Relaxed surfaces of H3NMo3 (R-3m)

Miller indices refer to the conventional cell with roughly a = 3.0 Å, c = 50.5 Å. A slab's termination, or an adsorbate's site, needn't be the most stable one. Unless it was free, the lattice is the bulk crystal's, which may come from another functional.

A (0001) slab (12 H, 12 Mo and 4 N atoms), relaxed in r2SCAN+rVV10 with the first 14 atoms held:
28
Lattice="2.9155 0 0 0 5.0497 0 0 0 31.2228" pbc="T T F"
Mo 0 0 12.122
Mo 1.458 2.525 12.122
H 1.458 0.842 13.266
H 0 3.366 13.266
Mo 0 1.683 14.4
Mo 1.458 4.208 14.4
H 1.458 0.842 15.611
H 0 3.366 15.611
Mo 0 0 16.823
Mo 1.458 2.525 16.823
H 1.458 0.842 17.957
H 0 3.366 17.957
Mo 0 1.683 19.101
Mo 1.458 4.208 19.101
H 0 0.019 7.513
N 0 5.014 8.527
N 1.458 2.471 8.639
Mo 0 1.713 9.674
Mo 1.458 4.18 9.709
H 0 3.368 10.904
H 1.458 0.817 10.971
H 1.458 0.866 20.252
H 0 3.365 20.318
Mo 1.458 2.553 21.513
Mo 0 5.02 21.549
N 1.458 4.262 22.584
N 0 1.719 22.696
H 0 1.664 23.71

A (0001) slab (6 H, 6 Mo and 2 N atoms), relaxed in r2SCAN+rVV10 with the first 6 atoms held:
14
Lattice="2.9155 0 0 -1.4577 2.5249 0 0 0 29.9672" pbc="T T F"
H 1.458 0.842 12.01
Mo 0 1.683 13.145
H 1.458 0.842 14.356
Mo 0 0 15.567
H 1.458 0.842 16.701
Mo 0 1.683 17.845
N 0 0 7.464
Mo 0 1.683 8.427
H 1.458 0.842 9.753
Mo 0 0 10.84
H 1.458 0.842 19.05
Mo 0 0 20.251
N 0 1.683 21.447
H 0 1.683 22.464
